Relaxed surfaces of SrLi2I4 (Pnma)

Miller indices refer to the conventional cell with roughly a = 14.4 Å, b = 4.4 Å, c = 14.6 Å. A slab's termination, or an adsorbate's site, needn't be the most stable one. Unless it was free, the lattice is the bulk crystal's, which may come from another functional.

A (102) slab (32 I, 16 Li and 8 Sr atoms), relaxed in r2SCAN+rVV10 with the first 26 atoms held:
56
Lattice="4.3864 0 0 0 31.8478 0 0 0 27.7588" pbc="T T F"
Sr 3.29 24.404 11.709
I 1.097 10.088 11.976
I 3.29 14.173 11.964
I 1.097 18.041 11.992
Li 3.29 19.862 12.077
Li 3.29 28.875 12.124
I 1.097 3.058 12.291
I 1.097 30.901 12.388
I 1.097 22.144 12.594
I 1.097 26.789 12.584
I 3.29 6.49 12.736
Li 3.29 11.186 13.431
Li 1.097 15.535 13.487
Li 3.29 3.856 14.272
Li 1.097 8.205 14.328
I 1.097 12.9 15.022
I 3.29 24.449 15.175
I 3.29 29.095 15.165
I 3.29 20.338 15.37
I 3.29 16.333 15.468
Li 1.097 22.364 15.635
Li 1.097 31.377 15.681
I 3.29 1.35 15.766
I 1.097 5.218 15.795
I 3.29 9.303 15.783
Sr 1.097 26.834 16.049
I 3.29 12.069 8.32
I 3.29 16.452 8.319
Li 3.29 22.853 8.314
I 1.097 0.327 8.38
I 3.29 8.058 8.745
I 3.29 3.981 8.85
I 1.097 24.373 9.012
Li 1.097 9.93 9.208
Li 1.097 18.407 9.244
I 3.29 20.389 9.186
Li 1.097 29.703 9.344
I 3.29 28.188 9.437
Sr 1.097 14.225 9.491
Sr 1.097 5.973 10.279
Sr 3.29 1.199 10.626
Sr 1.097 18.192 17.133
Sr 3.29 13.418 17.48
Sr 3.29 5.165 18.267
I 1.097 23.051 18.321
Li 3.29 21.535 18.415
Li 3.29 0.983 18.515
Li 3.29 9.46 18.551
I 1.097 30.849 18.573
I 3.29 26.866 18.746
I 1.097 15.41 18.909
I 1.097 11.332 19.013
I 1.097 2.939 19.44
I 1.097 7.322 19.438
I 3.29 19.064 19.379
Li 1.097 28.385 19.445
